Relaxed crystal structures

Bi2O3 (R-3), relaxed in r2SCAN:
{"group": "R-3", "cell": {"a": 14.732, "c": 8.894}, "sites": [["Bi", "18f", 0.9964, 0.8245, 0.3506], ["Bi", "18f", 0.7832, 0.0225, 0.9084], ["O", "18f", 0.9107, 0.7954, 0.1004], ["O", "18f", 0.949, 0.6669, 0.406], ["O", "18f", 0.0421, 0.854, 0.5913]]}

Bi2O3 (P21/c), relaxed in r2SCANh:
{"group": "P2_1/c", "cell": {"a": 5.846, "b": 8.251, "c": 7.512, "beta": 113.06}, "sites": [["Bi", "4e", 0.024, 0.1803, 0.3608], ["Bi", "4e", 0.458, 0.5411, 0.7229], ["O", "4e", 0.233, 0.5271, 0.9923], ["O", "4e", 0.265, 0.5467, 0.3718], ["O", "4e", 0.2769, 0.1932, 0.209]]}

Bi2O3 (P21212), relaxed in r2SCANh:
{"group": "P2_12_12", "cell": {"a": 10.095, "b": 10.32, "c": 10.357}, "sites": [["Bi", "4c", -0.0029, 0.1721, 0.0361], ["Bi", "4c", 0.0189, 0.8155, 0.4031], ["Bi", "4c", 0.3173, 0.0081, 0.9185], ["Bi", "4c", 0.3146, 0.9736, 0.5617], ["Bi", "4c", 0.1698, 0.3359, 0.7728], ["Bi", "4c", 0.1822, 0.6979, 0.7449], ["O", "4c", 0.4881, 0.1333, 0.006], ["O", "4c", 0.4856, 0.8675, 0.5151], ["O", "4c", 0.2488, 0.478, 0.8928], ["O", "4c", 0.2474, 0.4909, 0.626], ["O", "4c", 0.1196, 0.2443, 0.2427], ["O", "4c", 0.1493, 0.7461, 0.2653], ["O", "4c", 0.179, 0.1752, 0.9263], ["O", "4c", 0.1901, 0.8029, 0.5625], ["O", "4c", 0.1407, 0.8643, 0.8717]]}
